Relaxed structures: R-3m Bi2GeTe4(0001) on P31c Si3N4(10-10)

8 cells of Bi2GeTe4(0001) on 3 of Si3N4(10-10), with [10-10] along [1-210]; the film is strained by +3.2% and −2.8% in the plane and +0.5% along its normal. The learned potential PET-MAD placed the film on the substrate, for up to three pairs of terminations. DFT then relaxed up to 6 Å on each side of the interface, with the rest of the substrate held and the rest of the film rigid, and the same atoms of each slab alone.

The interface (32 Bi, 16 Ge, 144 N, 108 Si and 64 Te atoms), relaxed in r2SCAN+rVV10:
364
Lattice="0 7.7442 0 -16.8408 0 0 0 0 60.48" pbc="T T F"
Si -11.271 0.753 7.016
Si -5.657 0.753 7.016
Si -0.043 0.753 7.016
N -15.243 1.053 7.158
N -9.63 1.053 7.158
N -4.016 1.053 7.158
N -14.652 3.832 7.292
N -9.039 3.832 7.292
N -3.425 3.832 7.292
N -12.565 1.631 7.488
N -6.952 1.631 7.488
N -1.338 1.631 7.488
N -16.761 6.882 7.507
N -11.148 6.882 7.507
N -5.534 6.882 7.507
Si -14.201 2.337 7.64
Si -8.588 2.337 7.64
Si -2.974 2.337 7.64
N -13.89 6.314 7.864
N -8.276 6.314 7.864
N -2.663 6.314 7.864
Si -15.16 7.311 8.118
Si -9.547 7.311 8.118
Si -3.933 7.311 8.118
Si -14.182 4.718 8.607
Si -8.569 4.718 8.607
Si -2.955 4.718 8.607
Si -12.386 6.425 8.627
Si -6.773 6.425 8.627
Si -1.159 6.425 8.627
Si -12.435 1.581 9.306
Si -6.821 1.581 9.306
Si -1.208 1.581 9.306
N -12.495 4.861 9.303
N -6.881 4.861 9.303
N -1.267 4.861 9.303
N -13.948 2.305 9.457
N -8.334 2.305 9.457
N -2.721 2.305 9.457
N -16.674 2.429 9.795
N -11.06 2.429 9.795
N -5.447 2.429 9.795
N -15.256 7.73 9.787
N -12.379 7.704 9.801
N -9.642 7.73 9.787
N -6.766 7.704 9.801
N -4.028 7.73 9.787
N -1.152 7.704 9.801
N -15.373 4.974 9.921
N -9.76 4.974 9.921
N -4.146 4.974 9.921
Si -11.258 4.106 10.232
Si -5.645 4.106 10.232
Si -0.031 4.106 10.232
Si -15.241 1.611 10.319
Si -9.627 1.611 10.319
Si -4.014 1.611 10.319
Si -15.224 6.413 10.871
Si -9.611 6.413 10.871
Si -3.997 6.413 10.871
Si -12.399 7.4 11.474
Si -6.785 7.4 11.474
Si -1.172 7.4 11.474
N -16.618 6.506 11.892
N -13.823 6.502 11.87
N -11.004 6.506 11.892
N -8.209 6.502 11.87
N -5.39 6.506 11.892
N -2.595 6.502 11.87
N -15.311 1.687 12.04
N -9.697 1.687 12.04
N -4.083 1.687 12.04
N -11.543 3.872 11.964
N -5.929 3.872 11.964
N -0.316 3.872 11.964
N -12.504 1.158 12.345
N -6.89 1.158 12.345
N -1.277 1.158 12.345
Si -11.228 2.301 12.616
Si -5.615 2.301 12.616
Si -0.001 2.301 12.616
Si -11.228 5.221 13
Si -5.615 5.221 13
Si -0.001 5.221 13
Si -14.035 1.349 13.165
Si -8.422 1.349 13.165
Si -2.808 1.349 13.165
Si -14.035 6.173 13.549
Si -8.422 6.173 13.549
Si -2.808 6.173 13.549
N -15.311 5.03 13.82
N -9.697 5.03 13.82
N -4.083 5.03 13.82
N -12.504 5.559 14.125
N -6.89 5.559 14.125
N -1.277 5.559 14.125
N -14.35 0 14.2
N -8.736 0 14.2
N -3.123 0 14.2
N -13.816 2.628 14.323
N -8.203 2.628 14.323
N -2.589 2.628 14.323
N -16.623 2.664 14.302
N -11.01 2.664 14.302
N -5.396 2.664 14.302
Si -15.2 3.558 14.736
Si -9.587 3.558 14.736
Si -3.973 3.558 14.736
Si -12.394 2.557 15.314
Si -6.78 2.557 15.314
Si -1.166 2.557 15.314
Si -14.035 0.222 15.886
Si -8.422 0.222 15.886
Si -2.808 0.222 15.886
Si -12.394 5.501 15.857
Si -6.78 5.501 15.857
Si -1.166 5.501 15.857
N -12.504 1.028 16.131
N -6.89 1.028 16.131
N -1.277 1.028 16.131
N -15.197 3.872 16.436
N -12.39 3.872 16.436
N -9.584 3.872 16.436
N -6.777 3.872 16.436
N -3.97 3.872 16.436
N -1.163 3.872 16.436
N -13.816 6.324 16.415
N -8.203 6.324 16.415
N -2.589 6.324 16.415
N -16.623 6.324 16.457
N -11.01 6.324 16.457
N -5.396 6.324 16.457
N -15.311 1.028 16.741
N -9.697 1.028 16.741
N -4.083 1.028 16.741
Si -11.228 0.222 16.985
Si -5.615 0.222 16.985
Si -0.001 0.222 16.985
Si -15.2 5.501 17.014
Si -9.587 5.501 17.014
Si -3.973 5.501 17.014
Si -15.2 2.557 17.557
Si -9.587 2.557 17.557
Si -3.973 2.557 17.557
Si -12.394 3.558 18.135
Si -6.78 3.558 18.135
Si -1.166 3.558 18.135
N -16.623 2.628 18.549
N -11.01 2.628 18.549
N -5.396 2.628 18.549
N -13.816 2.664 18.57
N -8.203 2.664 18.57
N -2.589 2.664 18.57
N -11.543 0 18.671
N -5.929 0 18.671
N -0.316 0 18.671
N -15.311 5.559 18.747
N -9.697 5.559 18.747
N -4.083 5.559 18.747
N -12.504 5.03 19.052
N -6.89 5.03 19.052
N -1.277 5.03 19.052
Si -11.228 6.173 19.322
Si -5.615 6.173 19.322
Si -0.001 6.173 19.322
Si -11.228 1.349 19.706
Si -5.615 1.349 19.706
Si -0.001 1.349 19.706
Si -14.035 5.221 19.872
Si -8.422 5.221 19.872
Si -2.808 5.221 19.872
Si -14.035 2.301 20.256
Si -8.422 2.301 20.256
Si -2.808 2.301 20.256
N -15.311 1.158 20.526
N -9.697 1.158 20.526
N -4.083 1.158 20.526
N -12.482 1.723 20.838
N -6.864 1.722 20.842
N -1.25 1.733 20.845
N -14.34 3.881 20.927
N -8.717 3.884 20.933
N -3.111 3.882 20.942
N -16.629 6.499 21.003
N -13.814 6.507 20.99
N -11.016 6.511 21.002
N -8.196 6.502 20.996
N -5.404 6.511 21.007
N -2.587 6.508 20.987
Si -15.21 7.405 21.407
Si -9.587 7.404 21.41
Si -3.982 7.409 21.424
Si -12.415 6.431 22.001
Si -6.798 6.418 22.024
Si -1.195 6.419 22
Si -12.423 1.635 22.563
Si -6.793 1.624 22.578
Si -1.201 1.642 22.577
Si -14.055 4.11 22.632
Si -8.418 4.112 22.646
Si -2.865 4.106 22.669
N -12.56 4.969 22.945
N -6.938 4.976 22.988
N -1.347 4.966 22.968
N -12.45 0.004 23.086
N -1.208 0 23.067
N -8.233 2.448 23.074
N -2.633 2.444 23.12
N -13.848 2.454 23.089
N -15.195 7.72 23.077
N -9.6 7.722 23.079
N -6.855 7.738 23.097
N -3.953 7.708 23.097
N -11.138 2.37 23.446
N -5.506 2.292 23.489
N -16.729 2.365 23.458
Si -15.185 1.584 23.627
Si -9.582 1.598 23.605
N -15.279 4.884 23.559
N -9.666 4.877 23.566
N -4.077 4.882 23.615
Si -3.974 1.565 23.686
Si -11.32 4.683 24.166
Si -0.095 4.69 24.178
Si -5.75 4.72 24.312
Si -15.201 6.46 24.268
Si -9.591 6.455 24.274
Si -3.984 6.461 24.304
Si -1.187 7.314 24.736
Si -12.414 7.305 24.759
Si -6.815 7.345 24.786
N -16.742 6.279 24.979
N -11.136 6.263 24.982
N -5.517 6.336 25.033
Si -11.357 2.19 25.237
Si -0.083 2.204 25.244
N -9.732 1.616 25.345
Si -5.771 2.274 25.296
N -15.311 1.572 25.385
N -13.969 6.835 25.389
N -8.377 6.862 25.401
N -2.729 6.864 25.407
N -4.125 1.567 25.463
N -1.235 1.059 25.628
N -11.731 3.771 25.584
N -0.408 3.791 25.632
N -12.471 1.02 25.72
N -6.929 1.074 25.725
N -6.137 3.815 25.662
Si -8.566 0.691 26.14
Si -14.109 0.658 26.163
Si -2.845 0.699 26.154
Te -12.143 4.447 27.576
Te -16.664 4.473 27.607
Te -7.937 4.426 28.192
Te -9.892 0.534 28.348
Te -3.89 4.49 28.3
Te -5.833 0.435 28.527
Te -1.962 0.58 28.569
Te -14.398 0.719 28.65
Bi -14.354 3.751 29.74
Bi -10.183 3.283 29.809
Bi -1.64 3.326 29.901
Bi -5.929 3.065 30.062
Bi -16.423 6.59 30.083
Bi -12.322 6.592 30.065
Bi -7.969 6.854 30.162
Bi -3.903 6.879 30.302
Te -8.09 1.764 32.113
Te -10.18 5.584 32.106
Te -16.451 1.787 32.198
Te -12.25 1.784 32.204
Te -3.787 1.795 32.162
Te -5.957 5.557 32.249
Te -1.645 5.591 32.191
Te -14.345 5.745 32.15
Ge -14.346 0.409 33.806
Ge -10.136 0.409 33.806
Ge -5.926 0.409 33.806
Ge -1.716 0.409 33.806
Ge -16.451 4.281 33.806
Ge -12.241 4.281 33.806
Ge -8.031 4.281 33.806
Ge -3.821 4.281 33.806
Te -14.347 2.974 35.458
Te -10.137 2.974 35.458
Te -5.927 2.974 35.458
Te -1.717 2.974 35.458
Te -16.453 6.846 35.458
Te -12.242 6.846 35.458
Te -8.032 6.846 35.458
Te -3.822 6.846 35.458
Bi -16.452 1.659 37.552
Bi -12.242 1.659 37.552
Bi -8.031 1.659 37.552
Bi -3.821 1.659 37.552
Bi -14.347 5.531 37.552
Bi -10.137 5.531 37.552
Bi -5.926 5.531 37.552
Bi -1.716 5.531 37.552
Te -14.348 0.333 39.295
Te -10.137 0.333 39.295
Te -5.927 0.333 39.295
Te -1.717 0.333 39.295
Te -16.453 4.205 39.295
Te -12.242 4.205 39.295
Te -8.032 4.205 39.295
Te -3.822 4.205 39.295
Te -14.346 3.073 42.484
Te -10.136 3.073 42.484
Te -5.926 3.073 42.484
Te -1.716 3.073 42.484
Te -16.451 6.945 42.484
Te -12.241 6.945 42.484
Te -8.031 6.945 42.484
Te -3.821 6.945 42.484
Bi -16.451 1.743 44.226
Bi -12.241 1.743 44.226
Bi -8.03 1.743 44.226
Bi -3.82 1.743 44.226
Bi -14.346 5.615 44.226
Bi -10.135 5.615 44.226
Bi -5.925 5.615 44.226
Bi -1.715 5.615 44.226
Te -14.347 0.434 46.323
Te -10.136 0.434 46.323
Te -5.926 0.434 46.323
Te -1.716 0.434 46.323
Te -16.452 4.306 46.323
Te -12.242 4.306 46.323
Te -8.031 4.306 46.323
Te -3.821 4.306 46.323
Ge -14.346 2.991 47.972
Ge -10.136 2.991 47.972
Ge -5.926 2.991 47.972
Ge -1.716 2.991 47.972
Ge -16.451 6.863 47.972
Ge -12.241 6.863 47.972
Ge -8.031 6.863 47.972
Ge -3.821 6.863 47.972
Te -16.45 1.638 49.607
Te -12.24 1.638 49.607
Te -8.03 1.638 49.607
Te -3.82 1.638 49.607
Te -14.345 5.51 49.607
Te -10.135 5.51 49.607
Te -5.925 5.51 49.607
Te -1.715 5.51 49.607
Bi -14.341 0.284 51.711
Bi -10.131 0.284 51.711
Bi -5.921 0.284 51.711
Bi -1.711 0.284 51.711
Bi -16.446 4.156 51.711
Bi -12.236 4.156 51.711
Bi -8.026 4.156 51.711
Bi -3.816 4.156 51.711
Te -14.344 2.816 53.446
Te -10.133 2.816 53.446
Te -5.923 2.816 53.446
Te -1.713 2.816 53.446
Te -16.449 6.688 53.446
Te -12.239 6.688 53.446
Te -8.028 6.688 53.446
Te -3.818 6.688 53.446

The strained slab of R-3m Bi2GeTe4(0001) alone (32 Bi, 16 Ge and 64 Te atoms), relaxed in r2SCAN+rVV10:
112
Lattice="0 7.7442 0 -16.8408 0 0 0 0 38.4" pbc="T T F"
Te -14.293 0.467 6.647
Te -10.082 0.468 6.645
Te -5.873 0.468 6.644
Te -1.664 0.467 6.646
Te -16.399 4.34 6.646
Te -12.187 4.34 6.646
Te -7.977 4.34 6.645
Te -3.769 4.339 6.645
Bi -14.292 3.012 8.375
Bi -10.081 3.011 8.376
Bi -5.873 3.011 8.376
Bi -1.663 3.011 8.375
Bi -16.398 6.883 8.375
Bi -12.186 6.883 8.375
Bi -7.977 6.883 8.375
Bi -3.768 6.883 8.375
Te -16.4 1.646 10.47
Te -12.189 1.646 10.47
Te -7.979 1.646 10.47
Te -3.769 1.645 10.47
Te -14.294 5.518 10.47
Te -10.084 5.518 10.47
Te -5.874 5.518 10.47
Te -1.664 5.518 10.47
Ge -14.294 0.301 12.119
Ge -10.084 0.301 12.119
Ge -5.874 0.301 12.119
Ge -1.664 0.301 12.119
Ge -16.399 4.173 12.119
Ge -12.189 4.173 12.119
Ge -7.979 4.173 12.119
Ge -3.769 4.173 12.119
Te -14.295 2.866 13.771
Te -10.085 2.866 13.771
Te -5.875 2.866 13.771
Te -1.665 2.866 13.771
Te -16.4 6.738 13.771
Te -12.19 6.738 13.771
Te -7.98 6.738 13.771
Te -3.77 6.738 13.771
Bi -16.4 1.551 15.865
Bi -12.19 1.551 15.865
Bi -7.979 1.551 15.865
Bi -3.769 1.551 15.865
Bi -14.295 5.423 15.865
Bi -10.085 5.423 15.865
Bi -5.874 5.423 15.865
Bi -1.664 5.423 15.865
Te -14.295 0.225 17.608
Te -10.085 0.225 17.608
Te -5.875 0.225 17.608
Te -1.665 0.225 17.608
Te -16.401 4.097 17.608
Te -12.19 4.097 17.608
Te -7.98 4.097 17.608
Te -3.77 4.097 17.608
Te -14.294 2.965 20.797
Te -10.084 2.965 20.797
Te -5.874 2.965 20.797
Te -1.663 2.965 20.797
Te -16.399 6.837 20.797
Te -12.189 6.837 20.797
Te -7.979 6.837 20.797
Te -3.769 6.837 20.797
Bi -16.399 1.635 22.539
Bi -12.188 1.635 22.539
Bi -7.978 1.635 22.539
Bi -3.768 1.635 22.539
Bi -14.293 5.507 22.539
Bi -10.083 5.507 22.539
Bi -5.873 5.507 22.539
Bi -1.663 5.507 22.539
Te -14.294 0.326 24.635
Te -10.084 0.326 24.635
Te -5.874 0.326 24.635
Te -1.664 0.326 24.635
Te -16.4 4.198 24.635
Te -12.189 4.198 24.635
Te -7.979 4.198 24.635
Te -3.769 4.198 24.635
Ge -14.294 2.882 26.285
Ge -10.084 2.882 26.285
Ge -5.874 2.882 26.285
Ge -1.664 2.882 26.285
Ge -16.399 6.755 26.285
Ge -12.189 6.755 26.285
Ge -7.979 6.755 26.285
Ge -3.769 6.755 26.285
Te -16.398 1.53 27.92
Te -12.188 1.53 27.92
Te -7.978 1.53 27.92
Te -3.768 1.53 27.92
Te -14.293 5.402 27.92
Te -10.083 5.402 27.92
Te -5.873 5.402 27.92
Te -1.663 5.402 27.92
Bi -14.289 0.175 30.024
Bi -10.079 0.175 30.024
Bi -5.869 0.175 30.024
Bi -1.659 0.175 30.024
Bi -16.394 4.047 30.024
Bi -12.184 4.047 30.024
Bi -7.974 4.047 30.024
Bi -3.764 4.047 30.024
Te -14.292 2.708 31.759
Te -10.081 2.708 31.759
Te -5.871 2.708 31.759
Te -1.661 2.708 31.759
Te -16.397 6.58 31.759
Te -12.187 6.58 31.759
Te -7.976 6.58 31.759
Te -3.766 6.58 31.759

The interface (32 Bi, 16 Ge, 144 N, 108 Si and 64 Te atoms), relaxed in r2SCAN+rVV10:
364
Lattice="0 7.7442 0 -16.8408 0 0 0 0 61.44" pbc="T T F"
N -15.998 6.242 6.605
N -10.384 6.242 6.605
N -4.771 6.242 6.605
N -15.323 1.291 6.788
N -9.709 1.291 6.788
N -4.096 1.291 6.788
N -14.057 3.973 7.186
N -8.443 3.973 7.186
N -2.829 3.973 7.186
Si -16.163 0.008 7.296
Si -10.549 0.008 7.296
Si -4.936 0.008 7.296
Si -15.002 5.329 7.488
Si -9.388 5.329 7.488
Si -3.775 5.329 7.488
Si -15.087 2.566 7.797
Si -9.474 2.566 7.797
Si -3.86 2.566 7.797
Si -12.681 3.574 8.455
Si -7.068 3.574 8.455
Si -1.454 3.574 8.455
N -16.703 2.799 8.693
N -11.09 2.799 8.693
N -5.476 2.799 8.693
N -11.396 0 8.839
N -5.782 0 8.839
N -0.168 0 8.839
N -13.826 2.407 8.995
N -8.212 2.407 8.995
N -2.599 2.407 8.995
N -15.297 5.553 9.162
N -9.683 5.553 9.162
N -4.07 5.553 9.162
N -12.568 5.07 9.36
N -6.954 5.07 9.36
N -1.34 5.07 9.36
Si -11.244 6.179 9.616
Si -5.631 6.179 9.616
Si -0.017 6.179 9.616
Si -11.261 1.431 9.883
Si -5.647 1.431 9.883
Si -0.034 1.431 9.883
Si -14.044 5.232 10.279
Si -8.431 5.232 10.279
Si -2.817 5.232 10.279
Si -14.056 2.238 10.645
Si -8.442 2.238 10.645
Si -2.828 2.238 10.645
N -15.398 1.181 10.857
N -9.785 1.181 10.857
N -4.171 1.181 10.857
N -12.493 1.651 11.145
N -6.88 1.651 11.145
N -1.266 1.651 11.145
N -14.347 3.848 11.249
N -8.733 3.848 11.249
N -3.12 3.848 11.249
N -16.66 6.541 11.303
N -11.046 6.541 11.303
N -5.433 6.541 11.303
N -13.847 6.516 11.398
N -8.233 6.516 11.398
N -2.62 6.516 11.398
Si -15.254 7.454 11.76
Si -9.64 7.454 11.76
Si -4.027 7.454 11.76
Si -12.394 6.429 12.345
Si -6.78 6.429 12.345
Si -1.166 6.429 12.345
Si -12.394 1.629 12.888
Si -6.78 1.629 12.888
Si -1.166 1.629 12.888
Si -14.035 4.094 12.917
Si -8.422 4.094 12.917
Si -2.808 4.094 12.917
N -12.504 4.9 13.161
N -6.89 4.9 13.161
N -1.277 4.9 13.161
N -13.816 2.452 13.445
N -8.203 2.452 13.445
N -2.589 2.452 13.445
N -15.197 0 13.467
N -12.39 0 13.467
N -9.584 0 13.467
N -6.777 0 13.467
N -3.97 0 13.467
N -1.163 0 13.467
N -16.623 2.452 13.487
N -11.01 2.452 13.487
N -5.396 2.452 13.487
N -15.311 4.9 13.772
N -9.697 4.9 13.772
N -4.083 4.9 13.772
Si -15.2 1.629 14.045
Si -9.587 1.629 14.045
Si -3.973 1.629 14.045
Si -11.228 4.094 14.016
Si -5.615 4.094 14.016
Si -0.001 4.094 14.016
Si -15.2 6.429 14.588
Si -9.587 6.429 14.588
Si -3.973 6.429 14.588
Si -12.394 7.431 15.166
Si -6.78 7.431 15.166
Si -1.166 7.431 15.166
N -16.623 6.5 15.579
N -13.816 6.536 15.6
N -11.01 6.5 15.579
N -8.203 6.536 15.6
N -5.396 6.5 15.579
N -2.589 6.536 15.6
N -11.543 3.872 15.702
N -5.929 3.872 15.702
N -0.316 3.872 15.702
N -15.311 1.687 15.777
N -9.697 1.687 15.777
N -4.083 1.687 15.777
N -12.504 1.158 16.082
N -6.89 1.158 16.082
N -1.277 1.158 16.082
Si -11.228 2.301 16.353
Si -5.615 2.301 16.353
Si -0.001 2.301 16.353
Si -11.228 5.221 16.737
Si -5.615 5.221 16.737
Si -0.001 5.221 16.737
Si -14.035 1.349 16.903
Si -8.422 1.349 16.903
Si -2.808 1.349 16.903
Si -14.035 6.173 17.287
Si -8.422 6.173 17.287
Si -2.808 6.173 17.287
N -15.311 5.03 17.557
N -9.697 5.03 17.557
N -4.083 5.03 17.557
N -14.35 0 17.938
N -8.736 0 17.938
N -3.123 0 17.938
N -12.504 5.559 17.862
N -6.89 5.559 17.862
N -1.277 5.559 17.862
N -16.623 2.664 18.039
N -11.01 2.664 18.039
N -5.396 2.664 18.039
N -13.816 2.628 18.06
N -8.203 2.628 18.06
N -2.589 2.628 18.06
Si -15.2 3.558 18.474
Si -9.587 3.558 18.474
Si -3.973 3.558 18.474
Si -12.394 2.557 19.052
Si -6.78 2.557 19.052
Si -1.166 2.557 19.052
Si -14.035 0.222 19.624
Si -8.422 0.222 19.624
Si -2.808 0.222 19.624
Si -12.394 5.501 19.595
Si -6.78 5.501 19.595
Si -1.166 5.501 19.595
N -12.504 1.028 19.868
N -6.89 1.028 19.868
N -1.277 1.028 19.868
N -15.197 3.872 20.173
N -12.39 3.872 20.173
N -9.584 3.872 20.173
N -6.777 3.872 20.173
N -3.97 3.872 20.173
N -1.163 3.872 20.173
N -16.623 6.324 20.194
N -13.816 6.324 20.152
N -11.01 6.324 20.194
N -8.203 6.324 20.152
N -5.396 6.324 20.194
N -2.589 6.324 20.152
N -15.311 1.028 20.478
N -9.697 1.028 20.478
N -4.083 1.028 20.478
Si -11.228 0.222 20.723
Si -5.615 0.222 20.723
Si -0.001 0.222 20.723
Si -15.2 5.501 20.751
Si -9.587 5.501 20.751
Si -3.973 5.501 20.751
Si -15.236 2.565 21.288
Si -9.618 2.566 21.291
Si -4.005 2.566 21.29
Si -12.472 3.581 21.881
Si -6.859 3.581 21.882
Si -1.244 3.581 21.882
N -16.679 2.642 22.249
N -11.063 2.644 22.247
N -5.451 2.642 22.245
N -13.882 2.673 22.33
N -8.269 2.676 22.344
N -2.654 2.676 22.339
N -11.527 7.719 22.396
N -5.92 7.715 22.391
N -0.312 7.718 22.394
N -15.314 5.523 22.495
N -9.694 5.514 22.5
N -4.082 5.515 22.496
N -12.604 5.054 22.787
N -6.99 5.054 22.785
N -1.376 5.052 22.788
Si -11.256 6.106 23.001
Si -5.644 6.105 22.996
Si -0.035 6.11 23.003
Si -11.251 1.359 23.37
Si -5.638 1.353 23.362
Si -0.032 1.355 23.371
Si -14.086 5.308 23.75
Si -8.464 5.303 23.764
Si -2.853 5.301 23.758
Si -14.079 2.308 24.013
Si -8.448 2.312 24.034
Si -2.84 2.314 24.027
N -15.396 1.202 24.296
N -9.781 1.215 24.313
N -4.162 1.209 24.293
N -12.519 1.681 24.471
N -6.895 1.662 24.478
N -1.288 1.674 24.489
N -5.412 6.268 24.646
N -16.647 6.271 24.657
N -11.027 6.263 24.655
N -14.229 3.875 24.791
N -8.565 3.875 24.829
N -2.983 3.874 24.818
N -13.919 6.667 24.948
N -2.685 6.668 24.943
N -8.302 6.674 24.952
Si -15.509 7.448 25.209
Si -9.897 7.447 25.204
Si -4.269 7.444 25.192
Si -12.309 6.431 25.834
Si -1.077 6.449 25.846
Si -6.676 6.458 25.837
Si -12.245 1.444 26.141
Si -6.527 1.477 26.14
Si -0.969 1.466 26.162
Si -13.397 3.88 26.326
N -11.294 0.095 26.44
N -5.609 0.106 26.43
Si -7.715 3.916 26.369
Si -2.158 3.906 26.369
N -0.031 0.103 26.451
N -12.569 5.162 26.854
N -6.933 5.227 26.896
N -1.352 5.206 26.89
N -13.251 2.366 27.005
N -7.463 2.419 27.051
N -1.932 2.406 27.055
Te -16.668 3.718 29.74
Te -4.141 3.739 29.695
Te -14.598 7.575 29.741
Te -2.02 7.599 29.734
Te -10.398 7.563 29.831
Te -6.255 7.594 29.817
Te -12.473 3.724 29.908
Te -8.41 3.748 29.876
Bi -1.999 5.046 31.433
Bi -16.722 1.185 31.464
Bi -12.529 1.166 31.532
Bi -4.103 1.185 31.483
Bi -14.635 5.049 31.539
Bi -6.213 5.057 31.503
Bi -8.329 1.166 31.562
Bi -10.431 5.066 31.634
Te -14.646 2.523 33.599
Te -10.433 2.52 33.646
Te -6.196 2.54 33.614
Te -1.993 2.537 33.57
Te -16.763 6.407 33.591
Te -8.284 6.415 33.64
Te -4.088 6.415 33.566
Te -12.554 6.413 33.667
Ge -14.632 0 35.263
Ge -10.422 0 35.263
Ge -6.211 0 35.263
Ge -2.001 0 35.263
Ge -16.737 3.872 35.263
Ge -12.527 3.872 35.263
Ge -8.316 3.872 35.263
Ge -4.106 3.872 35.263
Te -16.738 1.307 36.914
Te -12.528 1.307 36.914
Te -8.318 1.307 36.914
Te -4.107 1.307 36.914
Te -14.633 5.179 36.914
Te -10.423 5.179 36.914
Te -6.212 5.179 36.914
Te -2.002 5.179 36.914
Bi -14.632 2.622 39.009
Bi -10.422 2.622 39.009
Bi -6.212 2.622 39.009
Bi -2.002 2.622 39.009
Bi -16.737 6.494 39.009
Bi -12.527 6.494 39.009
Bi -8.317 6.494 39.009
Bi -4.107 6.494 39.009
Te -14.633 0.076 40.751
Te -10.423 0.076 40.751
Te -6.212 0.076 40.751
Te -2.002 0.076 40.751
Te -16.738 3.948 40.751
Te -12.528 3.948 40.751
Te -8.318 3.948 40.751
Te -4.107 3.948 40.751
Te -16.737 1.208 43.941
Te -12.526 1.208 43.941
Te -8.316 1.208 43.941
Te -4.106 1.208 43.941
Te -14.632 5.08 43.941
Te -10.421 5.08 43.941
Te -6.211 5.08 43.941
Te -2.001 5.08 43.941
Bi -14.631 2.538 45.683
Bi -10.421 2.538 45.683
Bi -6.211 2.538 45.683
Bi -2 2.538 45.683
Bi -16.736 6.41 45.683
Bi -12.526 6.41 45.683
Bi -8.316 6.41 45.683
Bi -4.106 6.41 45.683
Te -16.737 3.847 47.779
Te -12.527 3.847 47.779
Te -8.317 3.847 47.779
Te -4.106 3.847 47.779
Te -14.632 7.719 47.779
Te -10.422 7.719 47.779
Te -6.212 7.719 47.779
Te -2.001 7.719 47.779
Ge -16.737 1.29 49.428
Ge -12.527 1.29 49.428
Ge -8.316 1.29 49.428
Ge -4.106 1.29 49.428
Ge -14.632 5.163 49.428
Ge -10.422 5.163 49.428
Ge -6.211 5.163 49.428
Ge -2.001 5.163 49.428
Te -14.63 2.643 51.063
Te -10.42 2.643 51.063
Te -6.21 2.643 51.063
Te -2 2.643 51.063
Te -16.736 6.515 51.063
Te -12.525 6.515 51.063
Te -8.315 6.515 51.063
Te -4.105 6.515 51.063
Bi -14.627 0.125 53.168
Bi -10.416 0.125 53.168
Bi -6.206 0.125 53.168
Bi -1.996 0.125 53.168
Bi -16.732 3.998 53.168
Bi -12.521 3.998 53.168
Bi -8.311 3.998 53.168
Bi -4.101 3.998 53.168
Te -16.734 1.465 54.903
Te -12.524 1.465 54.903
Te -8.314 1.465 54.903
Te -4.104 1.465 54.903
Te -14.629 5.337 54.903
Te -10.419 5.337 54.903
Te -6.209 5.337 54.903
Te -1.998 5.337 54.903
